Relaxed surfaces of Ga2Ni5P (Cmmm)

Miller indices refer to the conventional cell with roughly a = 3.7 Å, b = 27.2 Å, c = 3.7 Å. A slab's termination, or an adsorbate's site, needn't be the most stable one. Unless it was free, the lattice is the bulk crystal's, which may come from another functional.

A (010) slab (4 Ga, 10 Ni and 2 P atoms), relaxed in RPBE:
16
Lattice="3.7486 0 0 0 3.9085 0 0 0 26.3077" pbc="T T F"
P 0 0 7.016
Ni 1.874 0 8.114
Ni 0 1.954 8.071
Ni 0 0 9.815
Ga 1.874 1.954 9.758
Ni 1.874 0 11.508
Ni 0 1.954 11.494
Ga 0 0 13.154
Ga 1.874 1.954 13.154
Ni 1.874 0 14.8
Ni 0 1.954 14.814
Ni 0 0 16.493
Ga 1.874 1.954 16.55
Ni 1.874 0 18.194
Ni 0 1.954 18.236
P 0 0 19.292

A (010) slab with CO2H added as an adsorbate (1 C, 16 Ga, 1 H, 40 Ni, 2 O and 8 P atoms), relaxed in RPBE with the first 36 atoms held:
68
Lattice="0 7.817 0 -7.4971 -3.9085 0 0 0 26.3077" pbc="T T F"
P -3.749 0 5.766
P 0 0 5.766
P -3.749 3.909 5.766
P 0 3.909 5.766
Ni -3.749 -1.954 6.821
Ni -3.749 1.954 6.821
Ni 0 1.954 6.821
Ni 0 5.863 6.821
Ni -5.623 0 6.864
Ni -1.874 0 6.864
Ni -5.623 3.909 6.864
Ni -1.874 3.909 6.864
Ga -5.623 -1.954 8.508
Ga -5.623 1.954 8.508
Ga -1.874 1.954 8.508
Ga -1.874 5.863 8.508
Ni -3.749 0 8.565
Ni 0 0 8.565
Ni -3.749 3.909 8.565
Ni 0 3.909 8.565
Ni -3.749 -1.954 10.244
Ni -3.749 1.954 10.244
Ni 0 1.954 10.244
Ni 0 5.863 10.244
Ni -5.623 0 10.258
Ni -1.874 0 10.258
Ni -5.623 3.909 10.258
Ni -1.874 3.909 10.258
Ga -5.623 -1.954 11.904
Ga -3.749 0 11.904
Ga 0 0 11.904
Ga -5.623 1.954 11.904
Ga -1.874 1.954 11.904
Ga -3.749 3.909 11.904
Ga 0 3.909 11.904
Ga -1.874 5.863 11.904
Ni -5.618 3.909 13.541
Ni -3.749 -1.953 13.563
Ni -5.622 0 13.558
Ni -1.877 0 13.551
Ni -7.496 1.945 13.57
Ni -3.75 1.953 13.563
Ni 0.001 1.964 13.571
Ni -1.877 3.909 13.554
Ni -7.487 3.909 15.194
Ni -3.768 3.908 15.249
Ga -5.617 -1.949 15.3
Ni -3.735 0 15.253
Ga -5.617 1.95 15.3
Ga -1.881 1.965 15.296
Ni -0.005 3.909 15.267
Ga -1.88 5.852 15.296
Ni -1.85 0 16.919
Ni -5.638 3.909 16.944
Ni -5.619 0 16.952
Ni -3.747 1.962 16.986
Ni -0.001 1.951 16.986
Ni -1.889 3.909 16.957
Ni -3.747 5.855 16.985
Ni 0 5.868 16.987
P -3.722 0 18.013
P -0.004 3.909 18.036
P -0.007 0.002 18.062
P -3.763 3.909 18.063
H -5.636 3.922 19.935
C -0.057 0.007 20
O -1.106 0.006 20.592
O -6.351 3.92 20.609

A (010) slab with CO2H added as an adsorbate (1 C, 16 Ga, 1 H, 40 Ni, 2 O and 8 P atoms), relaxed in RPBE with the first 36 atoms held:
68
Lattice="0 7.817 0 -7.4971 -3.9085 0 0 0 26.3077" pbc="T T F"
P -3.749 0 5.766
P 0 0 5.766
P -3.749 3.909 5.766
P 0 3.909 5.766
Ni -3.749 -1.954 6.821
Ni -3.749 1.954 6.821
Ni 0 1.954 6.821
Ni 0 5.863 6.821
Ni -5.623 0 6.864
Ni -1.874 0 6.864
Ni -5.623 3.909 6.864
Ni -1.874 3.909 6.864
Ga -5.623 -1.954 8.508
Ga -5.623 1.954 8.508
Ga -1.874 1.954 8.508
Ga -1.874 5.863 8.508
Ni -3.749 0 8.565
Ni 0 0 8.565
Ni -3.749 3.909 8.565
Ni 0 3.909 8.565
Ni -3.749 -1.954 10.244
Ni -3.749 1.954 10.244
Ni 0 1.954 10.244
Ni 0 5.863 10.244
Ni -5.623 0 10.258
Ni -1.874 0 10.258
Ni -5.623 3.909 10.258
Ni -1.874 3.909 10.258
Ga -5.623 -1.954 11.904
Ga -3.749 0 11.904
Ga 0 0 11.904
Ga -5.623 1.954 11.904
Ga -1.874 1.954 11.904
Ga -3.749 3.909 11.904
Ga 0 3.909 11.904
Ga -1.874 5.863 11.904
Ni -1.878 0.001 13.549
Ni -5.618 3.91 13.545
Ni -3.75 -1.954 13.563
Ni -5.621 0 13.559
Ni -3.748 1.954 13.562
Ni 0.001 1.965 13.571
Ni -1.878 3.909 13.557
Ni 0 5.852 13.576
Ni -7.492 -3.903 15.187
Ga -5.615 -1.947 15.303
Ni -3.729 0.001 15.255
Ga -5.609 1.949 15.299
Ga -1.883 1.965 15.299
Ni -3.772 3.908 15.256
Ni -0.002 3.904 15.271
Ga -1.888 5.853 15.295
Ni -1.854 -0.002 16.931
Ni -5.64 3.905 16.948
Ni -5.61 0.006 16.951
Ni -0.004 1.944 16.991
Ni -3.744 1.957 16.996
Ni -1.889 3.912 16.954
Ni -3.749 5.862 16.994
Ni -0.003 5.88 16.971
P -3.73 -0.001 18.042
P -0.002 0 18.042
P 0 3.916 18.02
P -3.764 3.91 18.055
O -0.152 7.635 19.735
O -6.213 -2.447 20.5
C -6.992 -3.346 20.69
H -7.31 -3.723 21.682
